Relaxed point defects in Ba6Al2Se9 (I4/m)

Each is one defect in a periodic cell, named by the atoms that it adds and removes. Nearby atoms may have rearranged, and its site needn't be the most stable one. Unless it was free, the lattice is the bulk crystal's, which may come from another functional.

One Se vacancy (Al8Ba24Se35), relaxed in r2SCAN+rVV10:
67
Lattice="-8.6447 -8.6447 0 8.6447 -8.6447 0 0 -17.2893 14.2801" pbc="T T T"
Ba 1.182 -14.416 0.029
Ba -1.315 -11.564 0.012
Ba -5.766 -9.883 0.007
Ba 2.87 -9.9 0.041
Se 8.636 -8.656 0.015
Ba 5.752 -7.408 0.03
Ba 1.228 -5.78 0.021
Ba -1.226 -2.905 0.004
Se -0.007 -8.702 0.074
Se 3.19 -15.762 2.078
Se -1.447 -14.082 2.101
Se -7.129 -11.86 2.108
Se 5.398 -10.222 2.091
Se -3.209 -10.107 2.113
Se 3.196 -7.157 2.109
Se -1.495 -5.467 2.108
Al 0.289 -12.702 3.31
Ba 0.022 -17.193 3.37
Ba -0.104 -8.595 3.408
Al 4.292 -17.258 3.574
Al -8.641 -12.968 3.575
Al 4.313 -8.684 3.551
Ba -4.23 -12.97 3.767
Ba 4.346 -13.031 3.878
Se -1.132 -20.111 5.036
Se 2.806 -18.398 5.034
Se -2.834 -16.197 5.022
Se 1.206 -14.351 4.979
Se -1.085 -11.442 5.003
Se 2.787 -9.842 4.957
Se 5.767 -16.104 5.052
Se -7.536 -14.478 5.055
Ba -1.397 -14.179 7.041
Ba 1.442 -20.385 7.125
Ba 5.572 -18.724 7.107
Ba -5.555 -15.878 7.11
Ba 3.057 -15.841 7.136
Se -4.311 -12.98 7.108
Ba 1.422 -11.729 7.133
Ba -1.429 -22.842 7.179
Se -4.314 -21.607 7.19
Ba -3.082 -18.733 7.155
Se -2.831 -24.814 9.248
Se 1.159 -23.116 9.244
Se -5.824 -18.431 9.247
Se 2.817 -18.429 9.237
Se -2.839 -16.145 9.228
Se 1.119 -14.451 9.248
Se -1.116 -20.119 9.256
Se 7.503 -20.115 9.251
Ba -4.335 -21.619 10.506
Ba 4.326 -21.634 10.466
Al 0.022 -21.623 10.716
Al 8.624 -21.614 10.721
Al -4.323 -17.295 10.71
Al 4.305 -17.292 10.709
Ba -0.006 -17.282 10.931
Ba -0.002 -25.947 10.953
Se 1.462 -29.133 12.24
Se -3.202 -27.43 12.183
Se 3.17 -24.48 12.204
Se -5.476 -24.441 12.186
Se -1.476 -22.769 12.179
Se 7.133 -22.763 12.179
Se 1.511 -20.5 12.194
Se -3.211 -18.798 12.196
Ba -2.895 -24.705 14.274
